Relaxed crystal structures

LaOBr (Cmcm), relaxed in r2SCAN+D4:
{"group": "Cmcm", "cell": {"a": 4.051, "b": 18.264, "c": 4.063}, "sites": [["La", "4c", 0, 0.1826, 0.25], ["O", "4c", 0, 0.7501, 0.25], ["Br", "4c", 0, 0.4063, 0.25]]}

LuOF (P4/nmm), relaxed in r2SCAN+D4:
{"group": "P4/nmm", "origin": 2, "cell": {"a": 3.755, "c": 5.341}, "sites": [["Lu", "2c", 0.25, 0.25, 0.21], ["O", "2a", 0.75, 0.25, 0], ["F", "2b", 0.75, 0.25, 0.5]]}
